Relaxed structures from a DFT study of the aqueous cleavage of the Si-Si bond of SiH2(OH)-SiH2OH (a cluster model of silicon) by HF2⁻; 3 further explicit waters

They can include metastable forms and fragments. Learned potentials proposed many of the starting structures.

The reactants' complex (2 F, 13 H, 5 O and 2 Si atoms, charge -1, singlet), relaxed in B3LYP-D4 in a continuum of water:
22
pbc="F F F"
O 1.397 0.202 1.27
Si 0 0.529 2.118
Si -1.772 1.177 0.699
O -2.073 0.058 -0.493
F 2.226 2.085 -0.265
F 1.319 1.905 -2.358
O -1.486 -2.659 0.255
O 1.177 -1.952 -0.405
O -0.143 -0.363 -2.262
H 1.746 0.931 0.678
H 0.241 1.602 3.126
H -0.324 -0.723 2.848
H -3.026 1.295 1.488
H -1.475 2.508 0.096
H -1.365 -0.061 -1.196
H 1.759 2.002 -1.353
H -0.531 -2.557 0.056
H -1.849 -1.777 0.038
H 1.382 -1.228 0.237
H 1.993 -2.463 -0.51
H 0.393 0.459 -2.345
H 0.411 -0.971 -1.722

The products' complex (2 F, 13 H, 5 O and 2 Si atoms, charge -1, singlet), relaxed in B3LYP-D4 in a continuum of water:
22
pbc="F F F"
O -0.884 -0.855 0.356
Si -2.217 0.177 0.329
Si 0.121 -0.35 -3.21
O 0.608 -1.025 -1.782
F -2.547 -0.309 -1.307
F -1.91 0.698 2.015
O 2.795 -0.335 -0.246
O 1.255 -0.615 2.072
O 0.32 1.875 2.931
H 1.876 -0.491 1.317
H -2.017 1.584 -0.105
H -3.532 -0.348 0.775
H -0.978 -1.122 -3.842
H 1.307 -0.386 -4.1
H 0.25 1.988 3.891
H 2.088 -0.601 -0.881
H 3.49 -1.003 -0.349
H -0.313 1.059 -3.037
H -0.02 -0.992 -0.995
H -0.228 -0.764 1.091
H -0.557 1.526 2.648
H 1.092 0.286 2.43

An intermediate (2 F, 13 H, 5 O and 2 Si atoms, charge -1, singlet), relaxed in B3LYP-D4 in a continuum of water:
22
pbc="F F F"
O -0.438 1.772 1.114
Si -0.252 -0.091 1.402
Si -1.984 -0.642 -0.109
O -1.464 -1.505 -1.436
F 0.094 -1.866 1.598
F 1.024 3.238 2.329
O 1.005 -0.726 -2.212
O 0.67 1.941 -1.417
O 2.035 -2.418 -0.224
H -1.34 2.122 1.181
H 1.167 0.106 1.018
H -0.606 0.027 2.841
H -2.716 0.58 -0.568
H -3 -1.512 0.55
H -0.578 -1.238 -1.801
H 0.387 2.608 1.813
H 0.989 0.21 -1.904
H 1.48 -1.241 -1.52
H 0.227 1.964 -0.534
H 0.022 2.319 -2.03
H 1.339 -2.323 0.464
H 1.94 -3.325 -0.553

An intermediate (2 F, 13 H, 5 O and 2 Si atoms, charge -1, singlet), relaxed in B3LYP-D4 in a continuum of water:
22
pbc="F F F"
O -0.734 0.028 -2.049
Si -1.668 -1.209 -2.541
Si 2.009 -0.728 -0.652
O 2.119 0.184 0.895
F -2.515 -1.793 -1.275
F 1.156 -0.808 2.791
O -1.492 1.473 0.261
O -1.421 -0.569 2.123
O 0.928 2.571 0.783
H 0.009 2.251 0.568
H -0.873 -2.348 -3.042
H -2.675 -0.722 -3.501
H 2.134 -2.108 -0.032
H 3.455 -0.596 -1.109
H 1.727 1.103 0.84
H 1.648 -0.327 1.867
H -1.5 0.751 0.936
H -1.303 1.011 -0.584
H -1.933 -0.386 2.925
H -0.487 -0.671 2.43
H 0.219 -0.212 -1.655
H 1.197 3.104 0.019
